Relaxed structures from a DFT study of these cases:
- the reaction O-H* + MoCl5 → O-MoCl4* + HCl at a full inhibitor layer of acetic acid (bound by AcOH + OH* → C2H3O2* + H2O; 3.4 per nm²), less one molecule per cell, on amorphous SiO2 with 4.1 OH per nm²
- MoCl5 adsorbed on a full inhibitor layer of acetic acid (bound by AcOH + OH* → C2H3O2* + H2O; 3.4 per nm²), less one molecule per cell, on amorphous SiO2 with 4.1 OH per nm²
- the reaction [C2H3O2]* + MoCl5 → Cl* + [C2H3O2]MoCl4 at a full inhibitor layer of acetic acid (bound by AcOH + OH* → C2H3O2* + H2O; 3.4 per nm²), less one molecule per cell, on amorphous SiO2 with 4.1 OH per nm²
- the reaction O-H* + MoCl5 → O-MoCl4* + HCl at a full inhibitor layer of acetic acid (bound by AcOH + OH* → C2H3O2* + H2O; 3.4 per nm²) on amorphous SiO2 with 4.1 OH per nm²
- the reaction [C2H3O2]* + MoCl5 → Cl* + [C2H3O2]MoCl4 at a full inhibitor layer of acetic acid (bound by AcOH + OH* → C2H3O2* + H2O; 3.4 per nm²) on amorphous SiO2 with 4.1 OH per nm²
- MoCl5 adsorbed on a full inhibitor layer of acetic acid (bound by AcOH + OH* → C2H3O2* + H2O; 3.4 per nm²) on amorphous SiO2 with 4.1 OH per nm²

They can include metastable forms and reference structures, such as a clean host or a free molecule. Learned potentials proposed many of the starting structures, and made any amorphous part.

A slab (C8ClH19O63Si29), relaxed in r2SCAN+rVV10 with the first 34 atoms held:
120
Lattice="12.0481 0 0 -0.1842 12.0409 0 0 0 30" pbc="T T F"
H 6.495 8.504 6
H 1.397 2.37 6.221
H 5.891 4.253 6.189
H 11.44 11.547 6.235
O 0.269 11.591 6.618
O 0.771 2.226 6.933
O 8.161 3.645 7.092
H 10.633 4.226 7.212
Si 6.606 3.958 7.436
Si 6.571 8.685 7.449
Si 0.771 0.764 7.654
O 7.192 10.182 7.744
H 2.94 4.14 7.884
Si 9.444 3.98 8.027
O 5.941 2.668 8.148
O 7.549 7.546 8.092
O 5.076 8.57 8.086
O 2.237 0.405 8.21
O 6.488 5.182 8.481
O 9.145 0.083 8.704
O 11.695 0.874 8.784
O 9.067 5.368 8.81
O 3.884 10.753 8.875
O 9.703 2.679 8.951
Si 7.654 6.183 8.968
Si 7.948 10.878 9.001
Si 3.326 0.06 9.346
Si 10.2 1.178 9.301
Si 4.285 9.267 9.312
O 8.806 9.659 9.647
O 2.968 8.441 9.835
O 6.863 11.426 10.101
O 5.329 9.28 10.562
O 2.308 11.819 10.685
Si 3 4.297 9.328
O 2.989 5.891 9.475
O 4.472 1.165 9.66
Si 5.351 2.522 9.656
O 4.371 3.751 9.985
O 1.792 3.572 10.132
O 7.31 6.458 10.519
Si 2.841 7.025 10.586
O 6.539 2.651 10.764
O 10.333 1.103 10.909
Si 9.205 9.479 11.213
O 1.408 6.792 11.312
O 10.695 9.995 11.48
O 11.742 3.28 11.568
O 4.135 7.036 11.581
Si 1.316 3.31 11.662
O 9.009 7.97 11.736
Si 7.11 11.486 11.71
O 9.045 3.181 11.766
Si 10.46 2.375 11.92
Si 4.973 8.399 11.924
Si 7.595 2.473 11.97
Si 7.669 7.084 11.955
Si 2.004 0.29 12.135
O 7.895 0.889 12.077
O 8.206 10.387 12.09
O 1.97 1.921 12.212
O 0.313 11.816 12.303
O 6.413 7.958 12.52
O 1.747 4.572 12.609
O 5.884 11.247 12.746
Si 1.219 6.104 12.784
Si 11.425 10.614 12.779
O 4.001 9.244 12.896
O 8.003 5.927 13.023
O 2.765 11.598 13.226
O 10.732 1.838 13.42
O 11.751 6.073 13.401
O 0.228 9.374 13.364
O 7.06 2.874 13.454
O 1.953 7.224 13.718
O 10.344 11.257 13.837
Si 3.354 10.283 13.962
Si 10.228 0.702 14.431
Si 1.153 8.492 14.359
Si 5.89 11.371 14.381
Si 8.541 5.742 14.526
O 9.157 4.264 14.669
O 6.123 0.874 14.793
O 8.697 1.069 14.793
Si 7.327 1.937 14.755
Si 11.288 6.526 14.9
O 9.705 6.839 14.867
O 2.276 9.509 14.903
O 7.173 10.494 14.943
O 4.534 10.746 14.956
O 0.978 0.298 15.227
O 0.09 7.823 15.405
O 1.549 4.899 15.501
H 9.359 3.94 15.576
H 9.512 9.746 15.712
Cl 7.016 6.109 15.832
O 10.946 0.756 15.926
O 11.465 5.328 16.034
C 0.182 0.373 16.128
O 7.168 2.776 16.155
C 0.588 4.663 16.188
C 7.621 10.58 16.224
H 8.377 8.613 16.401
C 8.747 9.637 16.481
O 7.136 11.337 17.028
O 9.152 3.188 17.111
C 7.986 2.871 17.217
H 11.663 3.05 17.171
H 1.415 3.035 17.266
C 0.519 3.649 17.281
H 9.155 9.809 17.472
C 0.458 0.034 17.556
H 1.345 11.999 17.718
H 11.858 11.108 17.77
H 0.003 0.764 18.224
H 0.438 4.167 18.239
H 7.011 1.511 18.481
C 7.298 2.566 18.5
H 6.38 3.15 18.568
H 7.953 2.769 19.341

A slab (C8Cl5H20MoO64Si29, net moment 1 μB), relaxed in r2SCAN+rVV10 with the first 34 atoms held:
127
Lattice="12.0481 0 0 -0.1842 12.0409 0 0 0 27.5" pbc="T T F"
H 6.495 8.504 6
H 1.397 2.37 6.221
H 5.891 4.253 6.189
H 11.44 11.547 6.235
O 0.269 11.591 6.618
O 0.771 2.226 6.933
O 8.161 3.645 7.092
H 10.633 4.226 7.212
Si 6.606 3.958 7.436
Si 6.571 8.685 7.449
Si 0.771 0.764 7.654
O 7.192 10.182 7.743
H 2.94 4.14 7.884
Si 9.444 3.98 8.027
O 5.941 2.668 8.148
O 7.549 7.546 8.092
O 5.076 8.57 8.086
O 2.237 0.405 8.21
O 6.488 5.182 8.481
O 9.145 0.083 8.704
O 11.695 0.874 8.784
O 9.067 5.368 8.81
O 3.884 10.753 8.875
O 9.703 2.679 8.951
Si 7.654 6.183 8.968
Si 7.948 10.878 9
Si 3.326 0.06 9.347
Si 10.2 1.178 9.301
Si 4.285 9.267 9.312
O 8.806 9.659 9.647
O 2.968 8.441 9.835
O 6.863 11.426 10.101
O 5.329 9.28 10.562
O 2.308 11.819 10.685
Si 3 4.296 9.327
O 2.995 5.892 9.463
O 4.47 1.165 9.662
Si 5.352 2.522 9.659
O 4.371 3.75 9.986
O 1.793 3.575 10.136
O 7.329 6.451 10.526
Si 2.839 7.021 10.577
O 6.531 2.646 10.777
O 10.343 1.105 10.906
Si 9.193 9.484 11.22
O 1.405 6.775 11.297
O 10.675 10.019 11.501
O 11.74 3.28 11.576
O 4.127 7.03 11.579
Si 1.312 3.311 11.665
O 9.011 7.974 11.748
Si 7.109 11.502 11.704
O 9.042 3.185 11.76
Si 10.455 2.371 11.926
Si 4.97 8.392 11.915
Si 7.599 2.468 11.976
Si 7.673 7.083 11.967
Si 2.008 0.287 12.135
O 7.924 0.89 12.058
O 8.173 10.376 12.093
O 1.967 1.918 12.214
O 0.327 11.806 12.357
O 6.407 7.954 12.502
O 1.756 4.566 12.617
O 5.855 11.329 12.723
Si 1.226 6.102 12.776
Si 11.416 10.607 12.81
O 3.996 9.254 12.873
O 7.989 5.941 13.057
O 2.755 11.613 13.257
O 10.722 1.82 13.412
O 11.766 6.06 13.403
O 0.211 9.35 13.375
O 7.057 2.842 13.468
O 1.963 7.233 13.694
O 10.379 11.259 13.888
Si 3.355 10.272 13.956
Si 1.15 8.477 14.366
Si 5.872 11.401 14.355
Si 10.257 0.708 14.482
O 9.257 4.198 14.528
Si 8.592 5.669 14.521
O 8.69 1.025 14.779
Si 7.355 1.927 14.782
O 7.234 10.536 14.797
O 6.141 0.866 14.884
Si 11.325 6.474 14.921
O 9.736 6.757 14.932
O 2.271 9.509 14.894
O 4.546 10.733 14.937
H 9.632 3.88 15.366
O 0.112 7.782 15.418
O 6.791 7.799 15.393
H 9.222 9.194 15.435
O 1.682 5.045 15.571
O 7.387 5.661 15.66
O 11.045 0.828 15.889
C 6.565 6.72 15.882
O 11.542 5.232 16.004
C 7.532 10.3 16.054
O 7.225 2.804 16.172
C 0.72 4.673 16.197
C 8.863 9.72 16.313
H 4.892 5.503 16.373
H 10.616 1.437 16.508
H 9.545 10.546 16.544
H 0.57 2.63 16.653
C 5.411 6.381 16.761
H 4.737 7.23 16.827
O 6.708 10.636 16.914
O 9.318 2.941 16.974
C 8.116 3.074 17.132
C 0.712 3.568 17.197
H 8.824 9.074 17.186
H 1.679 3.519 17.691
H 5.781 6.137 17.759
H 11.948 3.675 17.911
H 6.435 3.677 18.322
C 7.512 3.574 18.398
Cl 4.381 9.708 18.411
Cl 5.498 0.738 18.528
H 7.981 4.526 18.652
Mo 6.324 10.747 19.021
Cl 8.414 11.755 19.022
H 7.756 2.865 19.191
Cl 7.288 8.623 19.238
Cl 6.026 10.967 21.228

A slab (C8Cl5H20MoO64Si29, net moment 1 μB), relaxed in r2SCAN+rVV10 with the first 34 atoms held:
127
Lattice="12.0481 0 0 -0.1842 12.0409 0 0 0 27.5" pbc="T T F"
H 6.495 8.504 6
H 1.397 2.37 6.221
H 5.891 4.253 6.189
H 11.44 11.547 6.235
O 0.269 11.591 6.618
O 0.771 2.226 6.933
O 8.161 3.645 7.092
H 10.633 4.226 7.212
Si 6.606 3.958 7.436
Si 6.571 8.685 7.449
Si 0.771 0.764 7.654
O 7.192 10.182 7.743
H 2.94 4.14 7.884
Si 9.444 3.98 8.027
O 5.941 2.668 8.148
O 7.549 7.546 8.092
O 5.076 8.57 8.086
O 2.237 0.405 8.21
O 6.488 5.182 8.481
O 9.145 0.083 8.704
O 11.695 0.874 8.784
O 9.067 5.368 8.81
O 3.884 10.753 8.875
O 9.703 2.679 8.951
Si 7.654 6.183 8.968
Si 7.948 10.878 9
Si 3.326 0.06 9.347
Si 10.2 1.178 9.301
Si 4.285 9.267 9.312
O 8.806 9.659 9.647
O 2.968 8.441 9.835
O 6.863 11.426 10.101
O 5.329 9.28 10.562
O 2.308 11.819 10.685
Si 2.994 4.298 9.329
O 2.972 5.89 9.492
O 4.469 1.168 9.662
Si 5.348 2.526 9.656
O 4.369 3.756 9.985
O 1.79 3.558 10.121
O 7.307 6.471 10.514
Si 2.827 7.031 10.597
O 6.531 2.665 10.767
O 10.331 1.097 10.906
Si 9.215 9.498 11.213
O 1.396 6.809 11.329
O 11.734 3.277 11.547
O 10.696 10.029 11.489
O 4.129 7.041 11.588
Si 1.304 3.31 11.651
O 9.023 7.984 11.73
Si 7.105 11.484 11.713
O 9.041 3.178 11.761
Si 10.456 2.367 11.919
Si 7.686 7.1 11.941
Si 4.974 8.405 11.924
Si 7.594 2.468 11.967
Si 2.014 0.294 12.136
O 7.888 0.888 12.058
O 8.203 10.386 12.093
O 1.972 1.927 12.21
O 0.33 11.823 12.357
O 6.413 7.943 12.524
O 1.733 4.58 12.588
Si 1.19 6.106 12.798
Si 11.423 10.62 12.808
O 5.887 11.244 12.755
O 4.001 9.246 12.899
O 8.037 5.923 12.984
O 2.76 11.613 13.252
O 10.743 1.833 13.404
O 7.046 2.865 13.45
H 5.851 5.081 13.412
O 11.717 6.082 13.402
O 0.219 9.361 13.364
O 1.939 7.218 13.734
O 10.38 11.273 13.88
Si 3.357 10.281 13.974
H 4.501 6.056 14.058
C 5.217 5.258 14.271
Si 1.134 8.487 14.379
Si 5.901 11.366 14.397
Si 10.264 0.726 14.476
H 4.619 4.375 14.501
Si 8.541 5.687 14.489
O 9.15 4.213 14.627
O 8.696 1.062 14.737
O 6.116 0.876 14.797
Si 7.336 1.922 14.753
Si 11.27 6.502 14.923
O 9.668 6.77 14.929
O 2.26 9.517 14.896
O 7.174 10.485 14.955
O 4.536 10.747 14.958
O 1.556 4.884 15.376
O 0.056 7.814 15.406
H 9.406 3.868 15.512
C 5.952 5.655 15.502
O 7.239 5.935 15.508
H 9.511 9.622 15.651
O 11.067 0.837 15.871
O 11.504 5.294 16.033
O 7.217 2.786 16.151
C 0.66 4.669 16.156
C 7.722 10.626 16.202
H 10.707 1.471 16.503
O 5.302 5.752 16.542
H 8.324 8.623 16.479
C 8.782 9.614 16.461
H 0.94 2.726 16.921
O 9.286 2.969 16.987
O 7.363 11.491 16.959
C 8.1 2.76 17.179
C 0.734 3.727 17.307
Cl 5.559 8.596 17.415
H 9.261 9.814 17.415
Cl 2.872 6.96 17.805
H 11.868 3.724 17.893
H 1.586 4.015 17.925
H 7.149 1.422 18.463
C 7.482 2.464 18.488
Mo 5.057 6.599 18.48
H 6.595 3.084 18.628
Cl 7.293 6.065 18.742
Cl 4.378 4.451 19.074
H 8.197 2.617 19.289
Cl 4.91 7.464 20.533

A slab (C8Cl5H20MoO64Si29, net moment 1 μB), relaxed in r2SCAN+rVV10 with the first 34 atoms held:
127
Lattice="12.0481 0 0 -0.1842 12.0409 0 0 0 27.5" pbc="T T F"
H 6.495 8.504 6
H 1.397 2.37 6.221
H 5.891 4.253 6.189
H 11.44 11.547 6.235
O 0.269 11.591 6.618
O 0.771 2.226 6.933
O 8.161 3.645 7.092
H 10.633 4.226 7.212
Si 6.606 3.958 7.436
Si 6.571 8.685 7.449
Si 0.771 0.764 7.654
O 7.192 10.182 7.743
H 2.94 4.14 7.884
Si 9.444 3.98 8.027
O 5.941 2.668 8.148
O 7.549 7.546 8.092
O 5.076 8.57 8.086
O 2.237 0.405 8.21
O 6.488 5.182 8.481
O 9.145 0.083 8.704
O 11.695 0.874 8.784
O 9.067 5.368 8.81
O 3.884 10.753 8.875
O 9.703 2.679 8.951
Si 7.654 6.183 8.968
Si 7.948 10.878 9
Si 3.326 0.06 9.347
Si 10.2 1.178 9.301
Si 4.285 9.267 9.312
O 8.806 9.659 9.647
O 2.968 8.441 9.835
O 6.863 11.426 10.101
O 5.329 9.28 10.562
O 2.308 11.819 10.685
Si 3 4.297 9.327
O 2.996 5.892 9.463
O 4.471 1.165 9.662
Si 5.353 2.522 9.66
O 4.371 3.75 9.986
O 1.792 3.576 10.136
O 7.328 6.451 10.525
Si 2.84 7.021 10.577
O 6.529 2.646 10.782
O 10.342 1.105 10.905
Si 9.194 9.484 11.22
O 1.406 6.774 11.297
O 10.676 10.02 11.498
O 11.739 3.28 11.576
O 4.128 7.03 11.579
Si 1.311 3.311 11.665
O 9.013 7.974 11.747
Si 7.109 11.501 11.704
O 9.041 3.183 11.761
Si 10.454 2.37 11.926
Si 4.971 8.392 11.915
Si 7.599 2.467 11.98
Si 7.674 7.084 11.966
Si 2.007 0.288 12.134
O 7.925 0.889 12.06
O 8.173 10.375 12.093
O 1.967 1.918 12.213
O 0.326 11.807 12.355
O 6.408 7.954 12.501
O 1.755 4.566 12.618
O 5.856 11.329 12.724
Si 1.226 6.102 12.777
Si 11.418 10.605 12.807
O 3.996 9.254 12.873
O 7.994 5.941 13.053
O 2.754 11.613 13.256
O 10.723 1.817 13.412
O 11.766 6.061 13.403
O 0.215 9.348 13.367
O 7.061 2.837 13.476
O 1.965 7.233 13.694
O 10.381 11.254 13.888
Si 3.354 10.272 13.955
Si 1.15 8.477 14.364
Si 5.872 11.399 14.356
Si 10.262 0.703 14.482
O 9.265 4.198 14.523
Si 8.594 5.666 14.517
O 8.696 1.019 14.783
Si 7.362 1.923 14.79
O 7.232 10.533 14.801
O 6.147 0.863 14.89
Si 11.325 6.474 14.921
O 9.735 6.756 14.935
O 2.271 9.509 14.893
O 4.544 10.735 14.936
H 9.628 3.872 15.364
O 0.111 7.785 15.415
O 6.781 7.79 15.383
H 9.223 9.195 15.465
O 1.687 5.055 15.565
O 7.377 5.652 15.644
C 6.543 6.703 15.849
O 11.058 0.82 15.884
O 11.548 5.234 16.004
C 7.512 10.282 16.059
O 7.246 2.79 16.186
C 0.728 4.679 16.193
C 8.848 9.723 16.335
H 10.645 1.44 16.502
H 5.047 5.331 16.536
H 4.551 7.054 16.479
H 0.578 2.635 16.646
H 9.516 10.562 16.562
C 5.362 6.361 16.693
O 6.666 10.59 16.908
O 9.35 2.951 16.956
C 8.148 3.047 17.142
C 0.728 3.572 17.191
H 8.812 9.084 17.214
H 1.699 3.519 17.676
H 5.642 6.492 17.743
H 11.971 3.679 17.913
H 6.763 4.214 18.24
Cl 5.262 0.63 18.426
C 7.531 3.465 18.426
Cl 4.368 9.542 18.37
H 7.031 2.595 18.861
Mo 6.218 10.728 18.997
Cl 8.24 11.872 19.003
H 8.291 3.837 19.105
Cl 7.318 8.684 19.304
Cl 5.86 10.992 21.19

A slab (C8H20O64Si29), relaxed in r2SCAN+rVV10 with the first 34 atoms held:
121
Lattice="12.0481 0 0 -0.1842 12.0409 0 0 0 27.5" pbc="T T F"
H 6.495 8.504 6
H 1.397 2.37 6.221
H 5.891 4.253 6.189
H 11.44 11.547 6.235
O 0.269 11.591 6.618
O 0.771 2.226 6.933
O 8.161 3.645 7.092
H 10.633 4.226 7.212
Si 6.606 3.958 7.436
Si 6.571 8.685 7.449
Si 0.771 0.764 7.654
O 7.192 10.182 7.743
H 2.94 4.14 7.884
Si 9.444 3.98 8.027
O 5.941 2.668 8.148
O 7.549 7.546 8.092
O 5.076 8.57 8.086
O 2.237 0.405 8.21
O 6.488 5.182 8.481
O 9.145 0.083 8.704
O 11.695 0.874 8.784
O 9.067 5.368 8.81
O 3.884 10.753 8.875
O 9.703 2.679 8.951
Si 7.654 6.183 8.968
Si 7.948 10.878 9
Si 3.326 0.06 9.347
Si 10.2 1.178 9.301
Si 4.285 9.267 9.312
O 8.806 9.659 9.647
O 2.968 8.441 9.835
O 6.863 11.426 10.101
O 5.329 9.28 10.562
O 2.308 11.819 10.685
Si 3.002 4.298 9.327
O 3.011 5.893 9.466
O 4.472 1.164 9.662
Si 5.352 2.522 9.655
O 4.369 3.747 9.988
O 1.791 3.582 10.132
O 7.314 6.462 10.518
Si 2.847 7.023 10.578
O 6.54 2.664 10.757
O 10.339 1.102 10.906
Si 9.2 9.494 11.219
O 1.407 6.774 11.286
O 10.682 10.027 11.5
O 11.743 3.277 11.57
O 4.131 7.039 11.587
Si 1.314 3.311 11.661
O 9.014 7.98 11.738
Si 7.1 11.496 11.713
O 9.049 3.184 11.758
Si 10.459 2.368 11.925
Si 4.974 8.403 11.926
Si 7.598 2.478 11.962
Si 7.679 7.09 11.951
Si 2.007 0.288 12.135
O 7.897 0.897 12.053
O 8.187 10.386 12.094
O 1.973 1.921 12.21
O 0.322 11.819 12.357
O 6.411 7.947 12.519
O 1.755 4.57 12.613
O 5.87 11.284 12.747
Si 1.218 6.105 12.764
Si 11.411 10.62 12.814
O 4.003 9.256 12.892
O 8.005 5.93 13.019
O 2.747 11.608 13.255
O 10.729 1.826 13.413
O 7.045 2.885 13.439
O 11.754 6.063 13.379
O 0.203 9.361 13.379
O 1.953 7.235 13.685
H 5.393 5.221 13.831
O 10.372 11.272 13.892
Si 3.36 10.281 13.972
Si 1.144 8.482 14.362
Si 5.885 11.395 14.39
Si 10.23 0.721 14.48
Si 8.547 5.694 14.516
O 9.181 4.209 14.601
O 8.663 1.059 14.734
Si 7.321 1.945 14.745
H 4.092 6.058 14.733
O 6.096 0.905 14.805
C 5.056 5.563 14.812
Si 11.307 6.481 14.894
O 9.721 6.761 14.904
O 2.265 9.51 14.895
O 7.163 10.507 14.919
O 4.524 10.77 14.96
H 9.637 3.958 15.416
H 4.969 4.672 15.439
C 6.071 6.483 15.401
O 0.104 7.775 15.405
O 1.654 5.028 15.531
O 7.315 5.888 15.564
H 9.403 9.541 15.686
O 5.89 7.606 15.769
O 10.989 0.86 15.901
O 11.516 5.224 15.969
O 7.16 2.836 16.127
C 0.69 4.657 16.154
C 7.609 10.556 16.21
H 8.165 8.546 16.435
H 10.505 1.426 16.52
C 8.648 9.525 16.472
H 0.461 2.618 16.6
O 7.181 11.358 17
O 9.202 2.873 17.071
C 8.001 3.051 17.144
C 0.677 3.543 17.143
H 9.098 9.687 17.446
H 1.661 3.446 17.594
H 11.95 3.681 17.894
H 6.808 4.512 18.091
C 7.297 3.572 18.351
H 6.517 2.869 18.644
H 8 3.725 19.162

A slab (C8H20O64Si29), relaxed in r2SCAN+rVV10 with the first 34 atoms held:
121
Lattice="12.0481 0 0 -0.1842 12.0409 0 0 0 27.5" pbc="T T F"
H 6.495 8.504 6
H 1.397 2.37 6.221
H 5.891 4.253 6.189
H 11.44 11.547 6.235
O 0.269 11.591 6.618
O 0.771 2.226 6.933
O 8.161 3.645 7.092
H 10.633 4.226 7.212
Si 6.606 3.958 7.436
Si 6.571 8.685 7.449
Si 0.771 0.764 7.654
O 7.192 10.182 7.743
H 2.94 4.14 7.884
Si 9.444 3.98 8.027
O 5.941 2.668 8.148
O 7.549 7.546 8.092
O 5.076 8.57 8.086
O 2.237 0.405 8.21
O 6.488 5.182 8.481
O 9.145 0.083 8.704
O 11.695 0.874 8.784
O 9.067 5.368 8.81
O 3.884 10.753 8.875
O 9.703 2.679 8.951
Si 7.654 6.183 8.968
Si 7.948 10.878 9
Si 3.326 0.06 9.347
Si 10.2 1.178 9.301
Si 4.285 9.267 9.312
O 8.806 9.659 9.647
O 2.968 8.441 9.835
O 6.863 11.426 10.101
O 5.329 9.28 10.562
O 2.308 11.819 10.685
Si 2.998 4.297 9.328
O 2.992 5.891 9.477
O 4.47 1.165 9.661
Si 5.351 2.524 9.657
O 4.369 3.75 9.986
O 1.789 3.568 10.126
O 7.313 6.461 10.521
Si 2.84 7.026 10.587
O 6.536 2.661 10.764
O 10.339 1.1 10.905
Si 9.203 9.482 11.216
O 1.41 6.79 11.313
O 10.69 10.006 11.486
O 11.741 3.279 11.569
O 4.134 7.041 11.586
Si 1.312 3.311 11.658
O 9.007 7.971 11.742
Si 7.108 11.489 11.712
O 9.048 3.18 11.753
Si 10.46 2.366 11.925
Si 4.97 8.407 11.921
Si 7.601 2.472 11.962
Si 7.668 7.085 11.961
Si 2.006 0.291 12.133
O 7.898 0.891 12.052
O 8.198 10.383 12.092
O 1.971 1.921 12.208
O 0.323 11.815 12.344
O 6.408 7.963 12.522
O 1.762 4.57 12.601
Si 1.225 6.1 12.786
Si 11.425 10.603 12.795
O 5.885 11.265 12.755
O 3.997 9.257 12.889
O 7.966 5.932 13.042
O 0.24 9.352 13.341
O 2.751 11.618 13.255
O 10.734 1.812 13.407
O 7.056 2.862 13.448
O 11.759 6.066 13.393
O 1.969 7.219 13.716
O 10.382 11.245 13.875
Si 3.355 10.287 13.966
H 5.612 4.784 14.072
H 5.163 6.467 14.274
Si 1.155 8.482 14.357
Si 5.895 11.378 14.395
Si 10.257 0.696 14.47
Si 8.555 5.702 14.525
O 9.221 4.232 14.561
O 8.688 1.028 14.734
Si 7.347 1.919 14.748
O 6.117 0.884 14.813
C 5.217 5.506 14.789
Si 11.293 6.507 14.897
O 9.71 6.804 14.867
O 2.269 9.515 14.895
O 7.155 10.475 14.95
O 4.531 10.753 14.957
H 4.222 5.213 15.119
H 9.515 3.882 15.42
O 0.092 7.808 15.394
O 1.583 4.929 15.48
O 7.435 5.927 15.689
H 9.462 9.591 15.722
O 11.048 0.801 15.873
O 11.495 5.309 16.03
C 6.123 5.634 15.969
O 7.232 2.807 16.131
C 0.653 4.714 16.218
C 7.646 10.57 16.224
H 8.24 8.544 16.413
H 10.655 1.429 16.492
C 8.687 9.537 16.489
O 9.305 2.912 16.978
O 7.254 11.404 16.998
O 5.789 5.543 17.116
C 8.099 2.897 17.156
H 1.532 3.157 17.362
C 0.676 3.826 17.414
H 11.789 3.277 17.506
H 9.113 9.683 17.478
H 0.767 4.458 18.302
H 6.763 3.887 18.436
C 7.425 3.017 18.471
H 6.798 2.135 18.625
H 8.158 3.113 19.266

A slab (C8Cl5H20MoO64Si29, net moment 1 μB), relaxed in r2SCAN+rVV10 with the first 34 atoms held:
127
Lattice="12.0481 0 0 -0.1842 12.0409 0 0 0 27.5" pbc="T T F"
H 6.495 8.504 6
H 1.397 2.37 6.221
H 5.891 4.253 6.189
H 11.44 11.547 6.235
O 0.269 11.591 6.618
O 0.771 2.226 6.933
O 8.161 3.645 7.092
H 10.633 4.226 7.212
Si 6.606 3.958 7.436
Si 6.571 8.685 7.449
Si 0.771 0.764 7.654
O 7.192 10.182 7.743
H 2.94 4.14 7.884
Si 9.444 3.98 8.027
O 5.941 2.668 8.148
O 7.549 7.546 8.092
O 5.076 8.57 8.086
O 2.237 0.405 8.21
O 6.488 5.182 8.481
O 9.145 0.083 8.704
O 11.695 0.874 8.784
O 9.067 5.368 8.81
O 3.884 10.753 8.875
O 9.703 2.679 8.951
Si 7.654 6.183 8.968
Si 7.948 10.878 9
Si 3.326 0.06 9.347
Si 10.2 1.178 9.301
Si 4.285 9.267 9.312
O 8.806 9.659 9.647
O 2.968 8.441 9.835
O 6.863 11.426 10.101
O 5.329 9.28 10.562
O 2.308 11.819 10.685
Si 3.01 4.304 9.327
O 3.036 5.899 9.459
O 4.474 1.16 9.661
Si 5.356 2.517 9.659
O 4.372 3.741 9.991
O 1.79 3.608 10.138
O 7.31 6.465 10.518
Si 2.851 7.02 10.577
O 6.539 2.642 10.773
O 10.343 1.105 10.905
Si 9.194 9.482 11.218
O 1.415 6.755 11.283
O 10.674 10.031 11.481
O 11.75 3.276 11.579
O 4.133 7.043 11.59
Si 1.321 3.323 11.667
O 9.01 7.97 11.744
Si 7.108 11.495 11.709
O 9.051 3.183 11.752
Si 10.463 2.371 11.927
Si 4.976 8.406 11.922
Si 7.61 2.466 11.97
Si 7.671 7.079 11.96
Si 2.003 0.302 12.127
O 7.922 0.884 12.067
O 8.175 10.369 12.096
O 1.994 1.931 12.19
O 0.309 11.852 12.346
O 6.411 7.957 12.524
O 1.765 4.569 12.631
O 5.869 11.3 12.74
Si 1.224 6.103 12.772
Si 11.411 10.634 12.784
O 4.015 9.264 12.894
O 7.968 5.912 13.026
O 2.741 11.616 13.245
O 0.247 9.394 13.318
O 10.715 1.823 13.416
O 11.755 6.065 13.371
O 7.078 2.856 13.458
O 1.958 7.25 13.674
O 10.354 11.259 13.864
Si 3.353 10.293 13.96
H 5.605 4.746 14.086
H 5.14 6.428 14.255
Si 1.146 8.504 14.329
Si 5.874 11.406 14.376
Si 10.254 0.71 14.479
Si 8.551 5.691 14.515
O 9.231 4.234 14.593
O 6.141 0.891 14.833
O 8.705 1.047 14.817
Si 7.359 1.944 14.784
C 5.205 5.478 14.789
O 9.699 6.809 14.834
Si 11.28 6.518 14.868
O 2.269 9.519 14.885
O 7.124 10.453 14.908
O 4.52 10.778 14.953
H 4.215 5.186 15.13
O 0.072 7.83 15.346
Cl 1.573 1.902 15.546
H 9.452 3.889 15.489
O 1.661 5.168 15.592
O 7.423 5.946 15.665
H 9.257 9.294 15.719
O 11.053 0.82 15.877
C 6.115 5.643 15.962
O 7.201 2.84 16.143
O 11.531 5.393 16.056
C 7.535 10.435 16.187
C 0.759 5.062 16.386
H 7.936 8.385 16.424
C 8.48 9.332 16.482
Mo 0.492 0.562 17.037
O 9.225 3.2 17.045
Cl 11.808 10.416 16.951
O 7.128 11.262 16.984
O 5.79 5.581 17.112
C 8.039 3.005 17.201
H 8.91 9.447 17.473
Cl 2.393 11.931 17.702
C 0.89 4.629 17.804
H 1.766 3.998 17.927
H -0.02 4.141 18.142
H 1.026 5.53 18.408
H 7.924 11.429 18.398
C 7.327 2.965 18.5
H 6.603 3.783 18.511
H 6.771 2.03 18.581
Cl 11.813 1.485 18.881
H 8.032 3.061 19.319
Cl 8.643 11.636 19.499
